Relaxed surfaces of NaLiRuNbO6 (Pc)

Miller indices refer to the conventional cell with roughly a = 7.6 Å, b = 5.2 Å, c = 5.4 Å, beta = 87.5°. A slab's termination, or an adsorbate's site, needn't be the most stable one. Unless it was free, the lattice is the bulk crystal's, which may come from another functional.

A (100) slab (4 Li, 4 Na, 4 Nb, 24 O and 4 Ru atoms), relaxed in r2SCAN with the first 14 atoms held:
40
Lattice="5.2621 0 0 0 5.3962 0 0 0 28.5832" pbc="T T F"
Ru 3.953 0.15 11.637
Ru 1.309 2.848 11.637
O 2.417 1.287 11.915
O 2.845 3.985 11.915
O 4.416 0.134 13.457
O 0.846 2.832 13.457
Na 1.375 0.212 13.559
Na 3.887 2.91 13.559
O 2.817 1.618 15.024
O 2.445 4.316 15.024
Nb 3.951 0.202 15.527
Nb 1.311 2.9 15.527
O 0.342 1.095 15.815
O 4.92 3.793 15.815
O 2.774 1.351 7.215
O 2.51 4.048 7.218
Nb 1.419 2.695 7.917
Nb 3.859 5.393 7.918
O 0.203 1.023 8.004
O 5.081 3.725 7.974
O 1.95 2.678 9.673
O 3.317 5.37 9.671
Li 1.255 0.426 10.065
Li 3.988 3.125 10.097
O 5.03 1.713 11.1
O 0.23 4.411 11.098
O 3.373 0.195 17.306
O 1.889 2.893 17.306
Li 1.379 0.682 17.654
Li 3.883 3.379 17.653
O 4.964 2.032 18.769
O 0.299 4.73 18.769
Ru 3.972 0.394 19.273
Ru 1.29 3.092 19.273
O 2.347 1.474 19.55
O 2.916 4.172 19.549
Na 1.341 0.12 21.05
O 4.373 0.51 21.038
Na 3.921 2.818 21.049
O 0.889 3.209 21.037

A (010) slab (4 Li, 4 Na, 4 Nb, 24 O and 4 Ru atoms), relaxed in r2SCAN with the first 16 atoms held:
40
Lattice="5.3962 0 0 0.2122 7.6145 0 0 0 24.9719" pbc="T T F"
O 2.62 1.811 10.701
Na 5.396 1.912 11.23
Nb 2.688 3.881 11.166
Li 0.409 5.974 11.187
Ru 2.848 7.606 11.164
O 2.693 5.688 11.74
O 1.075 0.269 12.272
O 4.104 3.378 12.3
O 3.773 0.269 12.7
O 1.406 3.378 12.672
O 5.391 5.688 13.232
Na 2.698 1.912 13.742
Nb 5.386 3.881 13.806
Li 3.107 5.974 13.785
Ru 5.546 7.606 13.808
O 5.318 1.811 14.271
O 1.301 3.411 7.428
O 3.78 7.511 7.668
O 0.202 5.71 8.091
Na 2.61 1.839 8.37
Li 2.538 5.818 8.46
Nb 5.45 3.808 8.608
Ru 5.255 7.492 8.651
O 5.053 1.839 8.846
O 3.481 4.179 9.413
O 1.768 7.207 9.628
O 0.856 4.108 10.257
O 4.55 7.139 10.316
O 3.554 4.109 14.714
O 1.852 7.139 14.656
O 4.466 7.207 15.344
O 0.784 4.179 15.558
O 2.356 1.839 16.126
Ru 2.557 7.493 16.321
Nb 2.752 3.811 16.364
Li 5.242 5.821 16.511
Na 5.309 1.841 16.602
O 2.897 5.711 16.881
O 1.082 7.513 17.303
O 4.001 3.412 17.543

A (111) slab (8 Li, 8 Na, 8 Nb, 48 O and 8 Ru atoms), relaxed in r2SCAN with the first 30 atoms held:
80
Lattice="7.5371 0 0 -3.7114 8.4308 0 0 0 27.8226" pbc="T T F"
O 3.055 6.96 11.387
Nb -2.513 7.493 11.438
Nb 1.25 7.49 11.443
O 4.73 3.434 11.563
O 5.366 0.866 11.851
Na -0.618 4.884 12.341
Na 3.233 4.92 12.265
O 0.802 0.516 12.588
O -2.29 6.266 12.848
O -0.577 2.757 12.988
Ru 1.315 2.379 13.136
Ru 5.074 2.375 13.144
O 0.735 6.975 13.199
O 3.188 1.791 13.251
O 1.627 4.169 13.607
O 4.739 3.881 14.215
Li 3.415 0.011 14.315
Li 7.207 0.022 14.293
O 3.144 6.376 14.458
O 5.477 1.139 14.621
O -0.619 5.343 14.79
Nb -2.424 5.873 14.846
Nb 1.351 5.876 14.84
O 1.057 1.817 14.965
O -2.02 7.68 15.254
Na -0.441 3.303 15.667
Na 3.245 3.266 15.744
O 0.954 7.33 15.99
O 1.573 4.649 16.25
O 3.287 1.14 16.39
O 3.637 0.511 7.106
O 6.58 1.461 7.422
O -2.585 7.775 7.401
Li -0.683 3.595 7.725
Li 3.263 3.37 7.903
O 5.087 4.271 7.911
Nb 4.922 0.844 8.248
Nb 0.732 0.893 8.171
O 0.711 4.954 8.184
O 1.651 2.529 8.295
Na -0.773 6.657 8.288
Na 3.347 6.479 8.665
O 4.253 2.176 9.339
O 1.429 7.756 9.283
O 3.051 4.499 9.6
Ru 1.166 4.089 9.703
Ru 4.966 4.066 9.742
O -0.708 3.362 9.835
O 0.409 0.352 9.895
O -2.197 5.888 10.123
O 0.843 5.538 10.843
O -0.734 8.063 10.999
Li 3.272 1.704 11.051
Li -0.424 1.774 11.103
O 1.584 2.772 11.282
Ru 1.396 0.744 16.521
Ru 5.148 0.767 16.551
O 4.745 5.401 16.624
O 7.031 0.137 16.697
Li -0.553 6.428 17.049
O 5.509 2.561 17.077
Li 3.278 6.548 17.178
O 1.049 2.21 17.688
O -1.667 7.868 17.863
O -0.509 4.715 18.063
O 3.291 3.733 18.234
O 4.655 0.328 18.418
Nb 1.34 4.015 18.385
Nb 5.2 4.002 18.406
O 1.957 6.053 18.527
O 4.761 5.834 19.517
Ru -1.917 7.398 19.636
Ru 1.52 7.459 19.591
Na 3.22 2.045 19.943
O 5.397 3.014 19.868
O 1.241 3.535 20.091
O -0.173 6.989 20.178
Na -0.292 1.887 20.55
O 1.503 0.382 20.592
O 2.567 8.122 20.755

A (201) slab (8 Li, 8 Na, 8 Nb, 48 O and 8 Ru atoms, net moment 4 μB), relaxed in r2SCAN with the first 28 atoms held:
80
Lattice="5.2621 0 0 0 13.0353 0 0 0 27.1755" pbc="T T F"
Ru 1.309 10.904 11.347
Nb 1.311 4.294 11.383
Na 1.375 7.643 11.367
Li 1.332 1.222 11.75
O 2.445 5.738 11.802
O 0.256 12.476 11.885
O 4.92 4.851 12.138
O 2.845 11.665 12.237
O 0.846 9.828 12.815
Ru 3.953 0.059 12.923
O 1.885 3.243 12.853
Na 3.887 9.833 12.943
Nb 3.951 6.484 12.959
Li 3.93 3.412 13.326
O 2.817 7.928 13.378
O 5.006 1.631 13.461
O 0.342 7.041 13.714
O 2.417 0.819 13.813
O 3.377 5.433 14.429
O 4.416 12.018 14.391
Ru 1.309 2.248 14.499
Nb 1.311 8.674 14.535
Na 1.375 12.023 14.519
Li 1.332 5.602 14.902
O 0.256 3.821 15.037
O 2.445 10.117 14.954
O 4.92 9.231 15.29
O 2.845 3.009 15.389
O 1.293 6.199 6.807
O 1.231 11.857 7.056
Li 1.628 10.151 7.775
Na 1.463 3.553 7.918
O 4.509 3.191 8.118
O 3.413 9.51 8.219
O 2.303 1.456 8.372
Ru 1.326 6.825 8.382
Nb 1.222 12.976 8.435
O 0.485 8.377 8.755
O 4.736 0.371 9.014
O 2.976 7.132 9.022
Nb 3.974 2.217 9.498
O 0.828 5.543 9.571
Ru 3.973 8.929 9.755
O 1.965 11.898 9.761
Na 3.923 5.394 9.969
O 2.688 3.539 10.146
Li 3.862 12.227 10.355
O 4.875 10.414 10.473
O 0.214 2.733 10.611
O 2.373 9.447 10.717
O 4.386 7.642 11.165
O 3.385 1 11.37
Na 3.928 1.116 15.678
Ru 3.962 4.495 16.043
Li 3.978 7.646 16.048
O 1.979 7.666 15.989
Nb 3.965 10.943 15.962
O 0.871 1.184 16.073
O 5.114 6.065 16.464
O 2.851 12.347 16.595
O 0.307 11.421 16.96
O 2.522 5.194 17.096
Na 1.321 3.313 17.212
Li 1.391 9.812 17.439
O 3.323 9.768 17.509
O 4.416 3.321 17.685
Ru 1.291 6.598 17.657
Nb 1.313 12.943 17.815
O 0.275 8.317 17.932
O 2.141 1.641 18.464
O 4.885 0.393 18.817
O 2.845 7.35 18.849
Nb 3.908 2.063 18.95
Ru 4.014 8.727 18.936
O 0.67 5.75 19.089
O 2.063 11.997 19.107
Na 3.745 5.183 19.499
Li 3.884 11.712 19.464
O 4.206 9.837 20.222
O 3.892 2.97 20.444
